Relaxed structures: Pnma Co2Si(100) on Fm-3m CaS(100)

5 cells of Co2Si(100) on 8 of CaS(100), with [011] along [011]; the film is strained by +3.0% and −1.8% in the plane and −0.1% along its normal. The learned potential PET-MAD placed the film on the substrate, for up to three pairs of terminations. DFT then relaxed up to 6 Å on each side of the interface, with the rest of the substrate held and the rest of the film rigid, and the same atoms of each slab alone.

The interface (56 Ca, 100 Co, 56 S and 50 Si atoms), relaxed in r2SCAN+rVV10:
262
Lattice="8.0386 0 0 0 16.0772 0 0 0 44.8" pbc="T T F"
S 2.013 2.008 7.21
S 6.032 2.008 7.21
S 2.013 6.027 7.21
S 6.032 6.027 7.21
S 2.013 10.046 7.21
S 6.032 10.046 7.21
S 2.013 14.066 7.21
S 6.032 14.066 7.21
Ca 0.003 4.017 7.291
Ca 4.023 4.017 7.291
Ca 0.003 8.036 7.291
Ca 4.023 8.036 7.291
Ca 0.003 12.055 7.291
Ca 4.023 12.055 7.291
Ca 0.003 16.074 7.291
Ca 4.023 16.074 7.291
Ca 2.012 2.009 10.05
Ca 6.031 2.009 10.05
Ca 2.012 6.028 10.05
Ca 6.031 6.028 10.05
Ca 2.012 10.047 10.05
Ca 6.031 10.047 10.05
Ca 2.012 14.067 10.05
Ca 6.031 14.067 10.05
S 0 -0.001 10.085
S 4.02 -0.001 10.085
S 0 4.019 10.085
S 4.02 4.019 10.085
S 0 8.038 10.085
S 4.02 8.038 10.085
S 0 12.057 10.085
S 4.02 12.057 10.085
Ca 0 0 12.907
Ca 4.019 0 12.907
S 2.01 2.01 12.907
S 6.029 2.01 12.907
Ca 0 4.019 12.907
Ca 4.019 4.019 12.907
S 2.01 6.029 12.907
S 6.029 6.029 12.907
Ca 0 8.039 12.907
Ca 4.019 8.039 12.907
S 2.01 10.048 12.907
S 6.029 10.048 12.907
Ca 0 12.058 12.907
Ca 4.019 12.058 12.907
S 2.01 14.067 12.907
S 6.029 14.067 12.907
S 0 0 15.749
S 4.019 0 15.749
Ca 2.01 2.01 15.749
Ca 6.029 2.01 15.749
S 0 4.019 15.749
S 4.019 4.019 15.749
Ca 2.01 6.029 15.749
Ca 6.029 6.029 15.749
S 0 8.039 15.749
S 4.019 8.039 15.749
Ca 2.01 10.048 15.749
Ca 6.029 10.048 15.749
S 0 12.058 15.749
S 4.019 12.058 15.749
Ca 2.01 14.067 15.749
Ca 6.029 14.067 15.749
Ca 0 0 18.592
Ca 4.019 0 18.592
S 2.01 2.01 18.592
S 6.029 2.01 18.592
Ca 0 4.019 18.592
Ca 4.019 4.019 18.592
S 2.01 6.029 18.592
S 6.029 6.029 18.592
Ca 0 8.039 18.592
Ca 4.019 8.039 18.592
S 2.01 10.048 18.592
S 6.029 10.048 18.592
Ca 0 12.058 18.592
Ca 4.019 12.058 18.592
S 2.01 14.067 18.592
S 6.029 14.067 18.592
S 4.026 3.999 21.347
S 8.03 8.049 21.34
Ca 2.017 1.998 21.421
Ca 6.041 1.989 21.384
S 8.032 4.007 21.398
Ca 2.015 6.011 21.368
Ca 5.999 6.008 21.41
S 4.009 8.052 21.428
Ca 2.027 10.085 21.419
S 4.019 16.071 21.419
S 0.008 0.006 21.459
Ca 6.02 10.04 21.453
S 4.044 12.08 21.506
S 8.021 12.07 21.492
Ca 2 14.091 21.468
Ca 6.035 14.106 21.487
Ca 0.021 7.931 24.023
Ca 4.028 3.994 24.101
S 1.969 5.988 24.098
S 6.083 2.029 24.16
Ca 0.09 3.998 24.205
Ca 3.97 0.035 24.257
S 2.119 2.072 24.288
S 5.926 5.945 24.263
Ca 3.955 7.949 24.289
S 6.071 9.851 24.346
S 2.055 10.083 24.267
S 1.959 14.192 24.299
Ca 7.993 0.085 24.403
Ca 4.1 12.05 24.394
Ca 8.032 12.097 24.369
S 5.996 14.214 24.487
Co 3.199 2.29 26.427
Co 4.947 5.61 26.436
Co 6.471 8.775 26.454
Co 1.711 15.019 26.474
Si 5.305 1.411 26.551
Si 2.076 10.807 26.623
Si 3.752 14.045 26.838
Si 6.872 4.52 26.861
Si 0.432 7.738 26.867
Co 5.696 15.226 26.891
Co 0.063 11.869 27.015
Si 3.079 4.405 27.141
Si 6.131 10.883 27.113
Si 1.476 1.137 27.167
Si 4.672 7.661 27.242
Si 7.826 14.048 27.16
Co 7.329 2.283 27.322
Co 0.86 5.504 27.294
Co 4.003 11.887 27.341
Co 2.481 8.66 27.404
Co 3.576 0.104 27.779
Co 5.117 3.348 27.801
Co 6.765 6.619 27.904
Co 0.36 9.743 27.911
Co 1.973 12.949 27.9
Co 7.91 16.042 28.142
Co 1.444 3.184 28.189
Co 3.094 6.375 28.199
Co 4.651 9.646 28.225
Co 6.148 12.885 28.187
Co 5.689 1.058 28.815
Si 3.538 2.117 28.917
Co 2.487 10.688 28.94
Si 1.943 14.994 28.922
Co 7.295 4.281 28.996
Si 5.159 5.343 28.952
Co 0.875 7.465 29.021
Si 6.749 8.608 28.965
Co 4.08 13.938 29.029
Si 0.444 11.732 29.174
Si 6.034 14.987 29.308
Si 7.598 2.101 29.527
Si 1.21 5.297 29.5
Co 1.664 1.055 29.603
Co 3.298 4.256 29.605
Co 4.897 7.492 29.619
Si 2.781 8.536 29.586
Co 6.503 10.753 29.597
Si 4.381 11.764 29.572
Co 0.051 13.919 29.586
Co 5.482 3.15 30.23
Co 3.884 16.064 30.206
Co 7.085 6.384 30.272
Co 0.655 9.596 30.278
Co 2.265 12.823 30.269
Co 7.485 0.128 30.609
Co 1.09 3.357 30.636
Co 2.706 6.554 30.644
Co 4.317 9.788 30.649
Co 5.909 13.055 30.625
Co 3.296 2.249 31.242
Co 1.682 15.119 31.238
Co 4.906 5.466 31.257
Co 6.509 8.691 31.261
Co 0.059 11.913 31.337
Si 5.406 1.198 31.385
Si 6.997 4.418 31.414
Si 0.568 7.633 31.423
Si 2.183 10.853 31.401
Si 3.781 14.096 31.423
Si 1.381 1.201 31.889
Si 2.988 4.416 31.889
Si 4.596 7.631 31.889
Si 6.204 10.847 31.889
Si 7.811 14.062 31.889
Co 7.303 2.266 32.008
Co 0.872 5.481 32.008
Co 2.48 8.697 32.008
Co 4.088 11.912 32.008
Co 5.695 15.128 32.008
Co 3.494 0.147 32.637
Co 5.102 3.362 32.637
Co 6.71 6.578 32.637
Co 0.279 9.793 32.637
Co 1.887 13.009 32.637
Co 1.472 3.166 33.014
Co 3.08 6.381 33.014
Co 4.688 9.597 33.014
Co 6.295 12.812 33.014
Co 7.903 16.027 33.014
Co 5.679 1.064 33.661
Co 7.286 4.279 33.661
Co 0.856 7.495 33.661
Co 2.463 10.71 33.661
Co 4.071 13.925 33.661
Si 3.581 2.113 33.785
Si 5.189 5.329 33.785
Si 6.796 8.544 33.785
Si 0.365 11.76 33.785
Si 1.973 14.975 33.785
Si 7.601 2.112 34.235
Si 1.17 5.328 34.235
Si 2.778 8.543 34.235
Si 4.386 11.758 34.235
Si 5.994 14.974 34.235
Co 1.676 1.055 34.409
Co 3.283 4.271 34.409
Co 4.891 7.486 34.409
Co 6.499 10.702 34.409
Co 0.068 13.917 34.409
Co 5.488 3.169 35.043
Co 7.096 6.384 35.043
Co 0.665 9.6 35.043
Co 2.273 12.815 35.043
Co 3.881 16.03 35.043
Co 7.535 0.137 35.361
Co 1.104 3.352 35.361
Co 2.712 6.567 35.361
Co 4.319 9.783 35.361
Co 5.927 12.998 35.361
Co 3.261 2.276 36.035
Co 4.869 5.491 36.035
Co 6.476 8.707 36.035
Co 0.045 11.922 36.035
Co 1.653 15.137 36.035
Si 5.313 1.249 36.521
Co 7.309 2.261 36.547
Si 6.921 4.464 36.521
Co 0.878 5.476 36.547
Si 0.49 7.68 36.521
Co 2.486 8.692 36.547
Si 2.098 10.895 36.521
Co 4.093 11.907 36.547
Si 3.706 14.111 36.521
Co 5.701 15.123 36.547
Si 1.404 1.196 36.768
Si 3.011 4.411 36.768
Si 4.619 7.627 36.768
Si 6.227 10.842 36.768
Si 7.835 14.058 36.768
Co 3.466 0.163 37.316
Co 5.074 3.378 37.316
Co 6.681 6.594 37.316
Co 0.25 9.809 37.316
Co 1.858 13.025 37.316
Co 7.622 0.098 37.617
Co 1.191 3.314 37.617
Co 2.799 6.529 37.617
Co 4.407 9.745 37.617
Co 6.014 12.96 37.617

The strained slab of Pnma Co2Si(100) alone (100 Co and 50 Si atoms), relaxed in r2SCAN+rVV10:
150
Lattice="8.0386 0 0 0 16.0772 0 0 0 24" pbc="T T F"
Co 3.309 2.256 6.515
Co 4.916 5.472 6.514
Co 6.525 8.687 6.515
Co 0.093 11.902 6.515
Co 1.701 15.118 6.515
Si 5.319 1.252 6.592
Si 6.927 4.468 6.592
Si 0.497 7.683 6.592
Si 2.104 10.898 6.592
Si 3.712 14.114 6.592
Si 1.415 1.192 7.047
Si 3.024 4.407 7.048
Si 4.631 7.623 7.048
Si 6.238 10.838 7.047
Si 7.847 14.053 7.048
Co 7.3 2.272 7.203
Co 0.87 5.487 7.203
Co 2.478 8.703 7.203
Co 4.085 11.918 7.203
Co 5.693 15.133 7.203
Co 3.578 0.112 7.712
Co 5.186 3.327 7.711
Co 6.793 6.543 7.711
Co 0.363 9.758 7.712
Co 1.97 12.974 7.711
Co 1.427 3.195 8.074
Co 3.034 6.411 8.073
Co 4.642 9.626 8.073
Co 6.25 12.841 8.073
Co 7.858 16.057 8.073
Co 5.69 1.066 8.815
Si 3.551 2.136 8.822
Co 7.298 4.281 8.815
Si 5.158 5.352 8.822
Co 0.867 7.497 8.815
Si 6.766 8.567 8.822
Co 2.475 10.712 8.815
Si 0.335 11.782 8.822
Co 4.083 13.928 8.815
Si 1.943 14.998 8.822
Si 7.609 2.115 9.405
Si 1.177 5.331 9.405
Si 2.785 8.546 9.405
Si 4.393 11.762 9.405
Si 6.001 14.977 9.405
Co 1.674 1.065 9.479
Co 3.282 4.28 9.479
Co 4.89 7.495 9.479
Co 6.497 10.711 9.479
Co 0.067 13.926 9.479
Co 5.482 3.179 10.105
Co 7.09 6.395 10.105
Co 0.659 9.61 10.105
Co 2.266 12.825 10.105
Co 3.874 16.041 10.105
Co 7.52 0.15 10.509
Co 1.09 3.365 10.509
Co 2.697 6.58 10.509
Co 4.305 9.796 10.509
Co 5.913 13.011 10.509
Co 3.295 2.259 11.119
Co 4.903 5.474 11.119
Co 6.51 8.69 11.119
Co 0.08 11.905 11.119
Co 1.687 15.121 11.119
Si 5.393 1.215 11.272
Si 7.001 4.43 11.272
Si 0.57 7.646 11.272
Si 2.178 10.861 11.272
Si 3.785 14.077 11.272
Si 1.382 1.205 11.753
Si 2.99 4.42 11.753
Si 4.597 7.636 11.753
Si 6.205 10.851 11.753
Si 7.813 14.066 11.753
Co 7.304 2.27 11.873
Co 0.873 5.486 11.873
Co 2.481 8.701 11.873
Co 4.089 11.916 11.873
Co 5.697 15.132 11.873
Co 3.496 0.151 12.502
Co 5.103 3.366 12.502
Co 6.711 6.582 12.502
Co 0.28 9.797 12.502
Co 1.888 13.013 12.502
Co 1.474 3.17 12.878
Co 3.081 6.385 12.878
Co 4.689 9.601 12.878
Co 6.297 12.816 12.878
Co 7.904 16.032 12.878
Co 5.68 1.068 13.525
Co 7.288 4.283 13.525
Co 0.857 7.499 13.525
Co 2.465 10.714 13.525
Co 4.072 13.929 13.525
Si 3.582 2.117 13.649
Si 5.19 5.333 13.649
Si 6.798 8.548 13.649
Si 0.367 11.764 13.649
Si 1.974 14.979 13.649
Si 7.603 2.116 14.099
Si 1.172 5.332 14.099
Si 2.779 8.547 14.099
Si 4.387 11.763 14.099
Si 5.995 14.978 14.099
Co 1.677 1.059 14.274
Co 3.285 4.275 14.274
Co 4.892 7.49 14.274
Co 6.5 10.706 14.274
Co 0.069 13.921 14.274
Co 5.489 3.173 14.908
Co 7.097 6.388 14.908
Co 0.666 9.604 14.908
Co 2.274 12.819 14.908
Co 3.882 16.035 14.908
Co 7.536 0.141 15.225
Co 1.105 3.356 15.225
Co 2.713 6.572 15.225
Co 4.321 9.787 15.225
Co 5.928 13.002 15.225
Co 3.262 2.28 15.899
Co 4.87 5.495 15.899
Co 6.478 8.711 15.899
Co 0.047 11.926 15.899
Co 1.655 15.141 15.899
Si 5.315 1.253 16.385
Co 7.31 2.265 16.411
Si 6.922 4.468 16.385
Co 0.879 5.481 16.411
Si 0.491 7.684 16.385
Co 2.487 8.696 16.411
Si 2.099 10.899 16.385
Co 4.095 11.911 16.411
Si 3.707 14.115 16.385
Co 5.702 15.127 16.411
Si 1.405 1.2 16.633
Si 3.013 4.415 16.633
Si 4.62 7.631 16.633
Si 6.228 10.846 16.633
Si 7.836 14.062 16.633
Co 3.467 0.167 17.18
Co 5.075 3.382 17.18
Co 6.683 6.598 17.18
Co 0.252 9.813 17.18
Co 1.859 13.029 17.18
Co 7.623 0.102 17.482
Co 1.192 3.318 17.482
Co 2.8 6.533 17.482
Co 4.408 9.749 17.482
Co 6.016 12.964 17.482
